Relaxed crystal structures

Ba2AlCr2F11 (P32), relaxed in r2SCAN+U:
{"group": "P3_2", "cell": {"a": 7.38, "c": 14.278}, "sites": [["Ba", "3a", 0.0111, 0.1457, 0], ["Ba", "3a", 0.1573, 0.5071, 0.5338], ["Al", "3a", 0.4948, 0.1759, 0.1281], ["Cr", "3a", 0.0282, 0.6908, 0.1073], ["Cr", "3a", 0.4298, 0.1146, 0.6058], ["F", "3a", 0.0189, 0.6113, 0.2415], ["F", "3a", 0.0761, 0.4299, 0.8513], ["F", "3a", 0.1419, 0.0453, 0.8159], ["F", "3a", 0.1605, 0.3673, 0.3128], ["F", "3a", 0.1715, 0.5376, 0.0713], ["F", "3a", 0.2551, 0.2419, 0.6397], ["F", "3a", 0.2853, 0.2288, 0.1572], ["F", "3a", 0.3658, 0.0643, 0.0203], ["F", "3a", 0.4259, 0.2861, 0.4419], ["F", "3a", 0.556, 0.1952, 0.754], ["F", "3a", 0.6019, 0.2788, 0.245]]}

BaCrF7 (P21/c), relaxed in r2SCAN+U:
{"group": "P2_1/c", "cell": {"a": 5.332, "b": 9.785, "c": 9.811, "beta": 93.68}, "sites": [["Ba", "4e", 0.2463, 0.2091, 0.0022], ["Cr", "4e", 0.317, 0.6052, 0.1922], ["F", "4e", 0.044, 0.6877, 0.2488], ["F", "4e", 0.0979, 0.5329, 0.5816], ["F", "4e", 0.1558, 0.0458, 0.6392], ["F", "4e", 0.2459, 0.6893, 0.0277], ["F", "4e", 0.396, 0.5347, 0.3599], ["F", "4e", 0.4035, 0.0431, 0.3723], ["F", "4e", 0.5053, 0.7444, 0.7456]]}

CrF4 (C2/c), relaxed in r2SCAN+U:
{"group": "C2/c", "cell": {"a": 14.617, "b": 9.751, "c": 7.193, "beta": 102.4}, "sites": [["Cr", "8f", 0.0026, 0.2425, 0.4977], ["Cr", "8f", 0.1865, 0.4981, 0.6081], ["F", "4e", 0, 0.3129, 0.25], ["F", "4e", 0, 0.8133, 0.25], ["F", "8f", 0.067, 0.1081, 0.0951], ["F", "8f", 0.0673, 0.4088, 0.5982], ["F", "8f", 0.1042, 0.3546, -0.0004], ["F", "8f", 0.1097, 0.169, 0.511], ["F", "8f", 0.1811, 0.4359, 0.3547], ["F", "8f", 0.2196, 0.1, 0.8971], ["F", "8f", 0.2408, 0.3511, 0.6994]]}

AlCrF6 (Fm-3m), relaxed in r2SCAN+U:
{"group": "Fm-3m", "cell": {"a": 7.405}, "sites": [["Al", "4a", 0, 0, 0], ["Cr", "4b", 0.5, 0.5, 0.5], ["F", "24e", 0.243, 0, 0]]}

BaCrF5 (P212121), relaxed in r2SCAN+U:
{"group": "P2_12_12_1", "cell": {"a": 4.911, "b": 5.71, "c": 13.941}, "sites": [["Ba", "4a", 0.2284, 0.1592, 0.1583], ["Cr", "4a", 0.1727, 0.1459, 0.4156], ["F", "4a", 0.0139, 0.8702, 0.0021], ["F", "4a", 0.0236, 0.8954, 0.4862], ["F", "4a", 0.1282, 0.6506, 0.1684], ["F", "4a", 0.174, 0.0743, 0.8297], ["F", "4a", 0.1937, 0.6019, 0.8393]]}

AlCrF5 (Immm), relaxed in r2SCAN+U:
{"group": "Immm", "cell": {"a": 3.611, "b": 6.213, "c": 7.468}, "sites": [["Al", "2a", 0, 0, 0], ["Cr", "2c", 0.5, 0.5, 0], ["F", "2b", 0, 0.5, 0.5], ["F", "4g", 0, 0.291, 0], ["F", "4i", 0, 0, 0.2393]]}

Cr2F5 (C2/c), relaxed in r2SCAN+U:
{"group": "C2/c", "cell": {"a": 7.809, "b": 7.456, "c": 7.131, "beta": 120.53}, "sites": [["Cr", "4c", 0.25, 0.25, 0], ["Cr", "4d", 0.25, 0.25, 0.5], ["F", "4e", 0, 0.1842, 0.25], ["F", "8f", 0.1326, 0.2232, 0.6787], ["F", "8f", 0.1811, 0.4957, 0.4603]]}
